Relaxed point defects in HgTe (P3121)

Each is one defect in a periodic cell, named by the atoms that it adds and removes. Nearby atoms may have rearranged, and its site needn't be the most stable one. Unless it was free, the lattice is the bulk crystal's, which may come from another functional.

One Te vacancy (Hg27Te26, charge +2), relaxed in r2SCAN+rVV10:
53
Lattice="6.8369 -3.9473 -10.2835 0 7.8946 -10.2835 6.8369 3.9473 10.2835" pbc="T T T"
Hg 5.322 4.052 -17.134
Te 7.902 5.725 -15.395
Hg 7.696 1.718 -14.123
Hg 5.333 6.407 -13.702
Te 6.998 0.011 -11.96
Te 4.742 3.935 -12.021
Hg 5.384 1.548 -10.328
Hg 3.108 5.357 -10.312
Hg 7.699 6.178 -9.904
Te 10.158 5.925 -8.69
Te 5.646 -1.815 -8.641
Te 3.33 2.112 -8.585
Te 7.87 2.078 -8.558
Te 1.045 6.025 -8.585
Te 5.348 6.098 -8.422
Hg 3.058 0.021 -6.862
Hg 5.33 3.848 -6.899
Hg 2.823 7.891 -6.851
Hg 7.404 0.008 -6.761
Hg 9.662 3.921 -6.842
Hg 7.514 7.957 -6.805
Te 12.205 5.751 -5.336
Te 5.625 9.749 -5.154
Te 10.165 9.739 -5.174
Te 5.618 1.841 -5.071
Te 10.21 1.817 -5.133
Te 7.853 5.809 -5.139
Te 3.345 5.867 -5.007
Hg 9.891 -1.106 -3.589
Hg 7.721 2.679 -3.533
Hg 12.243 2.506 -3.413
Hg 3.038 2.572 -3.355
Hg 9.907 6.533 -3.449
Hg 7.613 10.515 -3.447
Hg 5.339 6.592 -3.311
Te 7.013 -0.044 -1.8
Te 2.449 -0.038 -1.717
Te 11.544 -0.014 -1.721
Te 4.7 3.958 -1.68
Te 9.285 3.961 -1.701
Te 7.064 7.897 -1.705
Hg 5.469 1.488 -0.072
Hg 5.401 9.294 -0.081
Hg 9.96 1.468 -0.036
Hg 7.658 5.36 0.002
Hg 0.901 1.269 0.111
Hg 3.023 4.902 0.253
Te 3.398 2.064 1.669
Te 7.904 2.088 1.671
Te 5.608 6.052 1.682
Hg 7.469 7.815 3.342
Hg 5.44 3.952 3.403
Te 7.92 5.799 5.154

One Te vacancy (Hg27Te26, charge -2), relaxed in r2SCAN+rVV10:
53
Lattice="6.8369 -3.9473 -10.2835 0 7.8946 -10.2835 6.8369 3.9473 10.2835" pbc="T T T"
Te 5.707 1.912 -15.36
Te 7.928 5.692 -15.42
Hg 5.453 6.515 -13.843
Hg 8.199 3.509 -13.095
Te 6.962 0.102 -12.059
Te 4.723 3.913 -12.001
Hg 7.613 -2.376 -10.454
Hg 7.786 4.715 -10.449
Hg 5.327 1.38 -10.271
Hg 3.026 5.241 -10.317
Hg 9.784 1.145 -10.184
Te 10.073 6.049 -8.696
Te 5.622 -1.889 -8.586
Te 3.31 2.096 -8.556
Te 7.82 2.21 -8.617
Te 1.033 5.992 -8.588
Te 5.45 6.144 -8.515
Hg 3.289 7.654 -7.051
Hg 12.05 7.678 -7.059
Hg 7.766 -0.065 -6.96
Hg 7.453 7.816 -6.961
Hg 9.885 4.085 -6.776
Hg 5.066 4.181 -6.591
Te 5.586 1.846 -5.168
Te 10.142 1.868 -5.155
Te 5.61 9.727 -5.152
Te 10.198 9.68 -5.166
Te 7.844 5.793 -5.128
Te 3.133 5.836 -4.905
Hg 10.013 6.495 -3.566
Hg 7.73 10.461 -3.55
Hg 9.823 -1.215 -3.48
Hg 3.193 2.443 -3.47
Hg 12.214 2.52 -3.445
Hg 5.296 6.558 -3.43
Hg 7.558 2.369 -3.313
Te 7.011 -0.103 -1.689
Te 2.427 -0.031 -1.699
Te 11.514 -0.04 -1.718
Te 9.206 3.931 -1.734
Te 4.686 3.969 -1.689
Te 6.955 7.888 -1.724
Hg 5.356 1.396 -0.062
Hg 10.04 1.596 0.001
Hg 7.716 5.445 0.044
Hg 5.374 9.255 0.043
Te 3.308 2.115 1.647
Te 7.874 2.083 1.679
Te 5.587 6.056 1.705
Hg 5.291 3.934 3.409
Hg 9.724 3.908 3.42
Hg 7.234 7.942 3.553
Te 7.896 5.763 5.157

One Te vacancy (Hg27Te26, charge +1, atomic moments summing to 0.6 μB), relaxed in r2SCAN+rVV10:
53
Lattice="6.8369 -3.9473 -10.2835 0 7.8946 -10.2835 6.8369 3.9473 10.2835" pbc="T T T"
Hg 5.33 4.064 -17.136
Te 7.913 5.719 -15.365
Hg 7.682 1.694 -14.146
Hg 5.374 6.355 -13.744
Te 6.989 0.012 -11.965
Te 4.797 3.93 -12.014
Hg 5.413 1.538 -10.277
Hg 3.116 5.352 -10.342
Hg 7.707 6.191 -9.896
Te 10.153 5.931 -8.69
Te 5.66 -1.785 -8.631
Te 3.318 2.12 -8.579
Te 7.86 2.097 -8.566
Te 1.051 6.019 -8.607
Te 5.347 6.119 -8.417
Hg 5.312 3.862 -6.891
Hg 2.726 7.848 -6.874
Hg 9.543 3.938 -6.82
Hg 7.496 7.971 -6.794
Hg 7.395 0.01 -6.749
Te 12.192 5.734 -5.373
Te 10.149 9.723 -5.18
Te 5.613 9.752 -5.159
Te 5.621 1.834 -5.077
Te 10.199 1.797 -5.132
Te 7.863 5.827 -5.117
Te 3.336 5.858 -4.979
Hg 9.878 -0.984 -3.607
Hg 7.736 2.66 -3.535
Hg 12.252 2.452 -3.403
Hg 3.067 2.593 -3.371
Hg 9.944 6.538 -3.441
Hg 7.613 10.494 -3.445
Hg 5.43 6.471 -3.315
Te 7.005 -0.052 -1.802
Te 2.459 -0.03 -1.735
Te 11.571 0.007 -1.695
Te 4.73 3.97 -1.685
Te 9.281 3.971 -1.697
Te 7.075 7.921 -1.701
Hg 5.468 1.506 -0.093
Hg 5.436 9.342 -0.057
Hg 9.979 1.485 -0.019
Hg 7.657 5.4 -0.003
Hg 0.912 1.28 0.106
Hg 2.995 4.794 0.295
Te 3.397 2.069 1.661
Te 7.901 2.093 1.668
Te 5.589 6.067 1.674
Hg 7.448 7.805 3.329
Hg 5.445 3.953 3.386
Hg 9.842 3.961 3.418
Te 7.925 5.802 5.161

One Te vacancy (Hg27Te26, charge -1, atomic moments summing to 0.6 μB), loosely relaxed in r2SCAN+rVV10:
53
Lattice="6.8369 -3.9473 -10.2835 0 7.8946 -10.2835 6.8369 3.9473 10.2835" pbc="T T T"
Te 7.919 5.72 -15.428
Te 5.745 1.964 -15.327
Hg 5.402 6.516 -13.811
Hg 8.231 3.341 -13.032
Te 6.958 0.093 -12.052
Te 4.669 3.926 -12.017
Hg 7.867 4.818 -10.521
Hg 7.623 -2.388 -10.425
Hg 5.287 1.4 -10.322
Hg 3.01 5.239 -10.297
Hg 9.816 1.183 -10.179
Te 10.082 6.003 -8.69
Te 5.594 -1.885 -8.607
Te 3.304 2.1 -8.565
Te 7.833 2.171 -8.607
Te 1.023 6.006 -8.585
Te 5.545 6.041 -8.574
Hg 3.271 7.655 -7.058
Hg 12.089 7.744 -6.995
Hg 7.46 7.812 -6.956
Hg 7.541 -0.026 -6.894
Hg 9.843 4.03 -6.799
Hg 5.144 4.114 -6.669
Te 10.182 9.697 -5.173
Te 5.566 1.859 -5.139
Te 10.142 1.86 -5.141
Te 7.846 5.783 -5.132
Te 5.622 9.728 -5.145
Te 3.164 5.881 -4.94
Hg 10.02 6.457 -3.583
Hg 9.834 -1.233 -3.48
Hg 12.222 2.538 -3.465
Hg 5.344 6.581 -3.464
Hg 7.718 10.475 -3.528
Hg 3.113 2.465 -3.415
Hg 7.599 2.394 -3.347
Te 6.978 -0.085 -1.691
Te 2.428 -0.024 -1.692
Te 11.516 -0.043 -1.721
Te 9.206 3.938 -1.72
Te 4.666 3.983 -1.692
Te 6.973 7.885 -1.718
Hg 5.387 1.469 -0.054
Hg 9.966 1.533 -0.043
Hg 7.689 5.441 0.036
Hg 5.372 9.244 0.024
Te 3.32 2.063 1.682
Te 7.873 2.08 1.682
Te 5.584 6.051 1.719
Hg 5.326 3.925 3.41
Hg 9.785 3.923 3.416
Hg 7.28 7.974 3.578
Te 7.888 5.769 5.15

One Hg vacancy (Hg26Te27, charge -2), relaxed in r2SCAN+rVV10:
53
Lattice="6.8369 -3.9473 -10.2835 0 7.8946 -10.2835 6.8369 3.9473 10.2835" pbc="T T T"
Te 7.967 5.716 -15.496
Hg 7.849 2.343 -13.884
Hg 5.574 6.483 -13.883
Hg 9.936 6.432 -13.716
Te 6.963 -0.021 -11.986
Te 9.224 3.907 -12.002
Te 4.692 3.962 -11.995
Hg 9.945 1.446 -10.282
Hg 5.418 1.559 -10.304
Hg 7.612 5.292 -10.263
Hg 3.114 5.482 -10.294
Te 5.586 -1.845 -8.568
Te 3.315 2.092 -8.577
Te 7.879 2.093 -8.578
Te 5.596 6.039 -8.568
Te 10.158 6.03 -8.614
Te 1.084 6.072 -8.516
Hg 7.528 -0.017 -6.85
Hg 12.027 7.878 -6.855
Hg 9.809 4.003 -6.792
Hg 7.482 7.905 -6.844
Hg 4.998 4.044 -6.7
Te 3.337 6.095 -5.34
Te 5.61 1.829 -5.153
Te 10.175 1.815 -5.159
Te 5.631 9.756 -5.151
Te 7.879 5.78 -5.138
Te 12.417 5.764 -5.131
Te 10.184 9.739 -5.093
Hg 3.073 2.651 -3.502
Hg 12.23 2.441 -3.423
Hg 7.632 2.497 -3.407
Hg 5.219 6.527 -3.423
Hg 9.91 6.51 -3.435
Hg 7.614 10.49 -3.406
Te 2.401 0.027 -1.679
Te 6.98 0.001 -1.678
Te 11.542 -0.047 -1.688
Te 4.695 3.946 -1.724
Te 9.277 3.923 -1.718
Te 6.956 7.861 -1.741
Hg 5.232 1.375 -0.041
Hg 9.952 1.44 0.006
Hg 7.674 5.422 -0.036
Hg 5.556 9.367 0.132
Hg 1.036 1.665 0.156
Te 7.873 2.098 1.689
Te 5.593 6.037 1.673
Te 3.365 1.795 1.891
Hg 4.995 3.838 3.245
Hg 9.809 3.856 3.349
Hg 7.517 7.881 3.419
Te 7.889 5.767 5.129

One interstitial Te atom (Hg27Te28, charge -2), relaxed in r2SCAN+rVV10:
55
Lattice="6.8369 -3.9473 -10.2835 0 7.8946 -10.2835 6.8369 3.9473 10.2835" pbc="T T T"
Te 7.925 5.703 -15.421
Hg 5.343 6.347 -13.764
Hg 7.51 2.48 -13.556
Te 7.121 -0.098 -11.981
Te 4.759 3.864 -12.025
Te 9.253 3.941 -11.952
Hg 5.346 1.232 -10.388
Hg 3.047 5.312 -10.369
Hg 9.828 1.567 -10.321
Hg 7.555 5.406 -10.277
Te 10.155 6.088 -8.759
Te 1.013 6.147 -8.664
Te 5.667 -1.897 -8.622
Te 7.791 2.108 -8.51
Te 5.498 6.022 -8.528
Te 3.602 2.048 -8.443
Hg 7.758 -0.218 -7.066
Hg 9.687 3.985 -7.012
Hg 12.134 7.736 -7.012
Hg 7.287 7.964 -6.93
Hg 2.792 7.59 -6.831
Hg 5.391 4.081 -6.575
Hg 1.375 3.886 -6.335
Te 7.924 5.795 -5.291
Te 10.229 9.579 -5.29
Te 12.467 5.703 -5.174
Te 5.841 1.817 -5.061
Te 5.47 9.487 -5.117
Te 3.228 5.564 -4.982
Te 9.99 2.169 -4.926
Hg 3.219 1.945 -3.84
Hg 7.8 10.331 -3.781
Hg 12.419 2.6 -3.613
Hg 10.034 6.386 -3.58
Hg 5.152 6.919 -3.359
Hg 9.677 -1.163 -3.316
Hg 7.013 3.215 -2.963
Te 4.3 3.781 -1.924
Te 2.594 -0.136 -1.794
Te 6.957 -0.096 -1.766
Te 11.601 0.081 -1.845
Te 7.273 8.105 -1.835
Te 9.212 4.077 -1.633
Hg 4.961 1.285 -0.38
Hg 5.273 9.272 -0.315
Hg 9.961 1.299 -0.034
Hg 8.111 6.01 0.045
Hg 0.908 0.924 0.17
Te 7.838 2.045 1.492
Te 5.202 4.578 1.581
Te 3.297 1.883 1.783
Te 6.279 7.187 1.817
Hg 9.674 3.671 3.124
Hg 4.6 4.041 4.228
Te 7.726 5.178 5.099

One interstitial Hg atom (Hg28Te27, charge +2), loosely relaxed in r2SCAN+rVV10:
55
Lattice="6.8369 -3.9473 -10.2835 0 7.8946 -10.2835 6.8369 3.9473 10.2835" pbc="T T T"
Hg 5.332 3.957 -17.187
Te 7.897 5.865 -15.409
Hg 7.574 2.671 -13.663
Hg 5.398 6.515 -13.737
Te 7.014 0.047 -12.012
Te 4.683 3.962 -11.989
Te 9.326 3.981 -12.038
Hg 5.428 1.493 -10.29
Hg 2.885 5.052 -10.282
Hg 12.207 5.478 -10.25
Hg 7.827 5.564 -10.349
Hg 7.669 -2.212 -10.185
Hg 9.932 1.727 -10.17
Te 3.357 2.09 -8.555
Te 5.668 5.878 -8.596
Te 1.053 6.064 -8.56
Te 5.538 -1.74 -8.498
Te 7.789 2.221 -8.508
Te 10.152 6.139 -8.545
Hg 7.641 0.054 -6.876
Hg 9.88 3.999 -6.869
Hg 6.939 7.804 -6.853
Hg 0.779 3.989 -6.802
Hg 2.91 7.963 -6.764
Hg 4.927 3.942 -6.678
Te 5.544 9.76 -5.208
Te 10.168 1.904 -5.131
Te 3.296 5.804 -5.105
Te 7.886 5.784 -5.129
Te 12.468 5.842 -5.133
Te 10.182 9.734 -5.125
Te 5.613 1.812 -5.033
Hg 7.767 10.152 -3.581
Hg 7.622 2.784 -3.469
Hg 5.47 6.362 -3.473
Hg 9.927 6.63 -3.53
Hg 9.854 -1.238 -3.388
Hg 3.222 2.049 -3.376
Hg 12.191 2.623 -3.424
Te 11.641 0.001 -1.759
Te 2.167 -0.008 -1.653
Te 4.451 4.049 -1.72
Te 9.296 4.015 -1.701
Te 6.918 7.93 -1.702
Te 6.879 0.022 -1.619
Hg 10.132 1.633 -0.125
Hg 4.604 0.187 -0.002
Hg 7.799 5.647 0.011
Hg 6.207 2.99 0.084
Te 3.334 2.057 1.666
Te 5.607 6.135 1.702
Te 8.079 1.95 1.764
Hg 9.586 3.982 3.491
Hg 5.329 4.092 3.505
Te 7.86 5.798 5.152

One interstitial Hg atom (Hg28Te27, charge +1, atomic moments summing to 0.6 μB), loosely relaxed in r2SCAN+rVV10:
55
Lattice="6.8369 -3.9473 -10.2835 0 7.8946 -10.2835 6.8369 3.9473 10.2835" pbc="T T T"
Hg 5.357 3.99 -17.17
Te 7.897 5.861 -15.41
Hg 7.581 2.698 -13.661
Hg 5.419 6.566 -13.724
Te 7.027 0.062 -12.015
Te 4.686 3.98 -12.012
Te 9.329 3.993 -12.011
Hg 5.418 1.515 -10.319
Hg 2.85 5.018 -10.287
Hg 7.821 5.567 -10.312
Hg 7.696 -2.236 -10.222
Hg 9.975 1.715 -10.153
Hg 12.221 5.49 -10.22
Te 3.36 2.127 -8.576
Te 5.637 5.867 -8.59
Te 5.567 -1.734 -8.532
Te 7.804 2.223 -8.522
Te 1.053 6.082 -8.535
Te 10.154 6.157 -8.53
Hg 7.63 0.04 -6.9
Hg 9.853 3.999 -6.875
Hg 6.964 7.793 -6.876
Hg 0.757 4.015 -6.757
Hg 2.928 8.007 -6.803
Hg 4.931 3.938 -6.624
Te 5.5 9.706 -5.219
Te 10.176 1.907 -5.128
Te 7.872 5.774 -5.124
Te 3.291 5.864 -5.103
Te 12.468 5.855 -5.129
Te 10.221 9.761 -5.144
Te 5.604 1.757 -5.039
Hg 7.737 10.192 -3.639
Hg 5.479 6.38 -3.456
Hg 9.904 6.625 -3.517
Hg 9.838 -1.243 -3.365
Hg 3.218 2.045 -3.381
Hg 7.676 2.59 -3.441
Hg 12.185 2.636 -3.405
Te 11.644 0.006 -1.75
Te 4.458 4.053 -1.754
Te 2.19 -0.048 -1.662
Te 9.275 4.003 -1.7
Te 6.937 7.951 -1.677
Te 6.964 0.05 -1.625
Hg 10.122 1.638 -0.119
Hg 4.583 0.124 0.01
Hg 6.195 2.912 0.033
Hg 7.784 5.65 0.016
Te 3.335 2.145 1.661
Te 5.608 6.118 1.728
Te 8.078 1.972 1.782
Hg 5.188 4.036 3.484
Hg 9.605 4.013 3.478
Te 7.855 5.783 5.149

Te in place of one Hg atom (Hg26Te28, charge +2), loosely relaxed in r2SCAN+rVV10:
54
Lattice="6.8369 -3.9473 -10.2835 0 7.8946 -10.2835 6.8369 3.9473 10.2835" pbc="T T T"
Te 8.065 5.643 -15.622
Hg 7.571 2.545 -13.678
Hg 5.198 6.503 -13.667
Hg 10.015 6.196 -13.64
Te 6.923 -0.013 -11.974
Te 4.744 3.898 -11.977
Te 9.168 3.918 -11.921
Hg 3.256 5.671 -10.454
Hg 11.98 5.329 -10.396
Hg 7.611 -2.515 -10.348
Hg 5.334 1.396 -10.241
Hg 7.629 5.526 -10.245
Te 5.61 -1.859 -8.591
Te 7.852 2.116 -8.579
Te 3.319 2.129 -8.535
Te 10.109 6.041 -8.546
Te 1.161 6.06 -8.529
Te 5.493 6.1 -8.471
Te 2.916 7.808 -7.02
Hg 9.866 3.877 -6.892
Hg 7.53 7.888 -6.858
Hg 12.155 7.88 -6.874
Hg 3.072 0.043 -6.807
Hg 7.477 0.01 -6.848
Hg 5.206 3.915 -6.802
Te 12.433 5.77 -5.161
Te 5.561 9.643 -5.188
Te 10.149 9.706 -5.188
Te 5.665 1.802 -5.093
Te 10.157 1.806 -5.135
Te 7.894 5.811 -5.098
Te 3.349 5.695 -4.898
Hg 12.197 2.544 -3.463
Hg 7.689 2.639 -3.457
Hg 3.016 2.887 -3.498
Hg 9.886 6.571 -3.395
Hg 7.582 10.374 -3.428
Hg 5.509 6.476 -3.345
Te 7.05 -0.127 -1.845
Te 2.384 0.026 -1.791
Te 11.544 -0.036 -1.747
Te 9.275 3.949 -1.667
Te 4.746 4 -1.694
Te 7.044 7.962 -1.558
Hg 5.552 1.486 -0.141
Hg 9.982 1.429 -0.027
Hg 3.067 5.219 0.111
Hg 7.674 5.323 0.081
Te 3.382 2.223 1.424
Te 7.884 2.046 1.654
Te 5.635 6.064 1.756
Hg 5.204 3.917 3.439
Hg 7.396 7.88 3.498
Te 7.913 5.773 5.208

Te in place of one Hg atom (Hg26Te28, charge +1, atomic moments summing to 0.6 μB), loosely relaxed in r2SCAN+rVV10:
54
Lattice="6.8369 -3.9473 -10.2835 0 7.8946 -10.2835 6.8369 3.9473 10.2835" pbc="T T T"
Te 7.926 5.791 -15.429
Hg 5.398 6.495 -13.785
Hg 7.632 2.548 -13.703
Hg 9.887 6.43 -13.605
Te 4.838 3.862 -12.072
Te 6.958 -0.013 -11.976
Te 9.231 3.916 -11.94
Hg 3.314 5.586 -10.561
Hg 11.975 5.294 -10.392
Hg 5.341 1.388 -10.261
Hg 7.585 5.348 -10.257
Hg 9.873 1.268 -10.152
Te 1.165 5.917 -8.715
Te 5.649 -1.85 -8.582
Te 7.838 2.131 -8.551
Te 5.544 6.131 -8.56
Te 10.123 6.063 -8.553
Te 3.336 2.127 -8.549
Te 2.762 7.62 -7.103
Hg 9.867 3.924 -6.87
Hg 5.249 3.974 -6.86
Hg 12.128 7.887 -6.886
Hg 3.042 0.011 -6.843
Hg 7.52 0.057 -6.788
Hg 7.508 7.942 -6.813
Te 12.507 5.762 -5.208
Te 10.183 9.717 -5.162
Te 5.617 1.885 -5.101
Te 10.155 1.85 -5.116
Te 7.887 5.812 -5.12
Te 5.552 9.665 -5.122
Te 3.348 5.688 -4.955
Hg 12.217 2.548 -3.45
Hg 3.063 2.844 -3.523
Hg 7.607 10.422 -3.454
Hg 7.635 2.582 -3.383
Hg 9.902 6.533 -3.423
Hg 5.496 6.413 -3.329
Te 2.416 0.033 -1.795
Te 7.015 -0.036 -1.755
Te 11.546 -0.007 -1.698
Te 4.712 4.009 -1.675
Te 9.267 3.953 -1.668
Te 7.036 7.937 -1.57
Hg 0.796 1.394 -0.051
Hg 5.43 1.41 -0.032
Hg 9.981 1.453 0.031
Hg 7.681 5.344 0.083
Te 3.333 2.225 1.532
Te 7.883 2.096 1.693
Te 5.616 6.033 1.76
Hg 5.216 3.921 3.491
Hg 7.379 7.855 3.45
Te 7.919 5.773 5.191

Hg in place of one Te atom (Hg28Te26, charge +2), loosely relaxed in r2SCAN+rVV10:
54
Lattice="6.8369 -3.9473 -10.2835 0 7.8946 -10.2835 6.8369 3.9473 10.2835" pbc="T T T"
Hg 5.309 4.044 -17.109
Te 7.912 5.704 -15.367
Hg 7.788 1.854 -14
Hg 5.331 6.407 -13.68
Te 6.97 -0.009 -11.976
Te 4.711 3.925 -12.028
Hg 8.555 3.86 -11.898
Hg 5.366 1.522 -10.326
Hg 3.104 5.342 -10.29
Hg 7.777 6.051 -10.015
Te 10.189 5.954 -8.67
Te 5.668 -1.835 -8.641
Te 3.334 2.115 -8.58
Te 7.896 2.09 -8.617
Te 1.058 6.036 -8.574
Te 5.417 6.074 -8.477
Hg 3.084 0.016 -6.869
Hg 5.37 3.862 -6.912
Hg 7.404 -0.004 -6.79
Hg 9.683 3.927 -6.85
Hg 2.84 7.945 -6.807
Hg 7.517 7.97 -6.807
Te 12.288 5.757 -5.278
Te 10.193 1.801 -5.171
Te 7.854 5.808 -5.165
Te 5.646 9.746 -5.17
Te 10.19 9.735 -5.184
Te 5.655 1.831 -5.109
Te 3.369 5.87 -5.03
Hg 9.891 -1.257 -3.478
Hg 12.259 2.508 -3.502
Hg 7.75 2.653 -3.548
Hg 9.904 6.492 -3.465
Hg 3.046 2.568 -3.367
Hg 5.305 6.653 -3.303
Te 7.003 -0.028 -1.782
Te 2.471 -0.032 -1.728
Te 11.568 -0.025 -1.734
Te 4.739 3.945 -1.707
Te 9.296 3.947 -1.713
Te 7.065 7.905 -1.706
Hg 9.967 1.441 -0.052
Hg 5.473 1.498 -0.018
Hg 7.683 5.363 -0.006
Hg 5.415 9.254 -0.046
Hg 0.928 1.268 0.108
Hg 3.052 5.035 0.124
Te 3.376 2.098 1.684
Te 7.931 2.086 1.661
Te 5.631 6.057 1.68
Hg 5.423 3.957 3.398
Hg 7.43 7.848 3.378
Te 7.932 5.798 5.141
Hg 7.62 2.637 6.835

Hg in place of one Te atom (Hg28Te26, charge -2), relaxed in r2SCAN+rVV10:
54
Lattice="6.8369 -3.9473 -10.2835 0 7.8946 -10.2835 6.8369 3.9473 10.2835" pbc="T T T"
Te 7.922 5.764 -15.47
Hg 5.381 6.509 -13.81
Hg 7.52 3.214 -13.561
Te 6.972 0.011 -12.143
Te 4.762 3.928 -11.964
Hg 9.803 3.949 -11.736
Hg 7.36 4.929 -10.509
Hg 5.417 1.311 -10.293
Hg 3.105 5.204 -10.18
Te 10.06 6.034 -8.773
Te 7.849 2.168 -8.681
Te 5.659 -1.889 -8.612
Te 3.362 2.072 -8.632
Te 1.069 6.021 -8.526
Te 5.459 6.186 -8.453
Hg 12.01 7.695 -7.088
Hg 7.767 0.048 -6.898
Hg 3.237 7.718 -6.945
Hg 7.547 7.83 -6.932
Hg 0.602 4.131 -6.555
Hg 5.206 4.183 -6.584
Hg 10.012 4.29 -6.586
Te 5.596 1.825 -5.203
Te 10.134 1.838 -5.24
Te 12.267 5.71 -5.202
Te 5.619 9.698 -5.181
Te 10.196 9.674 -5.209
Te 7.829 5.78 -5.142
Te 3.184 5.767 -4.973
Hg 9.856 -1.268 -3.479
Hg 12.177 2.395 -3.459
Hg 7.684 10.407 -3.506
Hg 3.117 2.366 -3.437
Hg 7.537 2.399 -3.339
Hg 9.696 6.711 -3.315
Hg 5.019 6.678 -3.139
Te 9.242 3.887 -1.776
Te 2.445 -0.092 -1.715
Te 7.012 -0.103 -1.725
Te 11.554 -0.077 -1.726
Te 4.684 3.872 -1.716
Te 7.074 7.853 -1.723
Hg 0.834 1.572 -0.185
Hg 5.41 1.367 -0.022
Hg 10.052 1.539 -0.016
Hg 7.731 5.315 0.043
Hg 3.128 5.181 0.138
Hg 5.499 9.206 0.142
Te 3.328 2.046 1.653
Te 7.903 2.072 1.665
Te 5.635 6.03 1.671
Hg 9.8 3.928 3.393
Hg 5.221 3.953 3.434
Te 7.9 5.722 5.084

Hg in place of one Te atom (Hg28Te26, charge -4), loosely relaxed in r2SCAN+rVV10:
54
Lattice="6.8369 -3.9473 -10.2835 0 7.8946 -10.2835 6.8369 3.9473 10.2835" pbc="T T T"
Te 8.008 5.854 -15.546
Hg 5.591 6.427 -13.922
Hg 7.344 3.234 -13.595
Hg 10.048 6.196 -13.627
Te 6.986 0.022 -12.078
Hg 9.722 4.031 -12.016
Te 4.776 3.927 -11.933
Hg 7.358 4.815 -10.471
Hg 7.666 -2.33 -10.427
Hg 5.502 1.395 -10.189
Hg 3.01 5.121 -10.179
Te 10.032 5.986 -8.835
Te 7.897 2.177 -8.652
Te 3.36 2.07 -8.578
Te 5.649 -1.887 -8.547
Te 1.009 6.057 -8.516
Te 5.422 6.134 -8.408
Hg 11.909 7.66 -7.128
Hg 3.272 7.744 -6.981
Hg 7.554 7.799 -6.997
Hg 7.635 0.138 -6.871
Hg 10.045 4.182 -6.689
Hg 5.171 4.139 -6.528
Te 5.573 1.775 -5.178
Te 10.096 1.841 -5.169
Te 12.219 5.689 -5.224
Te 7.849 5.767 -5.182
Te 5.666 9.719 -5.213
Te 10.206 9.666 -5.144
Te 3.115 5.807 -4.973
Hg 12.17 2.516 -3.464
Hg 7.697 10.377 -3.464
Hg 3.121 2.333 -3.402
Hg 9.731 6.606 -3.286
Hg 5.086 6.596 -3.213
Hg 7.272 2.398 -3.056
Te 11.65 0.044 -1.766
Te 9.224 3.901 -1.771
Te 2.432 -0.103 -1.657
Te 4.746 3.806 -1.728
Te 7.063 7.823 -1.722
Te 7.074 -0.21 -1.65
Hg 3.302 5.797 -0.156
Hg 5.378 1.313 -0.071
Hg 5.469 9.408 -0.056
Hg 10.113 1.529 -0.01
Hg 7.739 5.271 0.108
Te 7.928 2.061 1.629
Te 3.359 2.093 1.655
Te 5.671 6.058 1.733
Hg 9.796 3.899 3.427
Hg 5.131 4.029 3.515
Hg 7.397 8.012 3.64
Te 7.879 5.737 5.138

Hg in place of one Te atom (Hg28Te26, charge +1, atomic moments summing to 0.6 μB), loosely relaxed in r2SCAN+rVV10:
54
Lattice="6.8369 -3.9473 -10.2835 0 7.8946 -10.2835 6.8369 3.9473 10.2835" pbc="T T T"
Hg 5.327 3.98 -17.089
Te 7.917 5.702 -15.384
Hg 7.787 2.146 -13.939
Hg 5.351 6.467 -13.689
Te 6.95 -0.07 -12.01
Te 4.77 3.926 -12.004
Hg 8.466 3.835 -11.848
Hg 5.36 1.429 -10.34
Hg 3.134 5.332 -10.298
Hg 7.765 5.838 -10.042
Te 5.66 -1.861 -8.591
Te 3.356 2.109 -8.596
Te 7.885 2.11 -8.638
Te 1.075 6.023 -8.599
Te 10.216 6.051 -8.596
Te 5.444 6.168 -8.485
Hg 3.064 0.01 -6.869
Hg 5.353 3.943 -6.917
Hg 9.731 3.96 -6.858
Hg 7.417 0.006 -6.805
Hg 2.917 7.896 -6.839
Hg 7.511 7.943 -6.821
Te 10.159 1.798 -5.192
Te 5.648 1.862 -5.15
Te 12.344 5.7 -5.244
Te 10.204 9.733 -5.164
Te 5.638 9.754 -5.155
Te 3.389 5.797 -5.089
Te 7.885 5.814 -5.133
Hg 9.859 -1.25 -3.463
Hg 12.223 2.471 -3.505
Hg 7.71 2.589 -3.493
Hg 9.954 6.513 -3.451
Hg 7.65 10.509 -3.459
Hg 3.043 2.568 -3.381
Hg 5.33 6.615 -3.382
Te 7.005 0.014 -1.766
Te 2.467 -0.029 -1.718
Te 11.553 -0.041 -1.725
Te 9.284 3.946 -1.714
Te 4.73 3.954 -1.717
Te 7.012 7.905 -1.707
Hg 9.969 1.446 -0.037
Hg 5.451 1.492 -0.018
Hg 7.688 5.377 0.001
Hg 5.373 9.248 -0.011
Hg 0.896 1.344 0.056
Hg 3.03 5.042 0.102
Te 3.362 2.1 1.681
Te 7.927 2.094 1.677
Te 5.62 6.054 1.677
Hg 5.397 3.955 3.398
Hg 7.449 7.866 3.393
Te 7.931 5.779 5.125
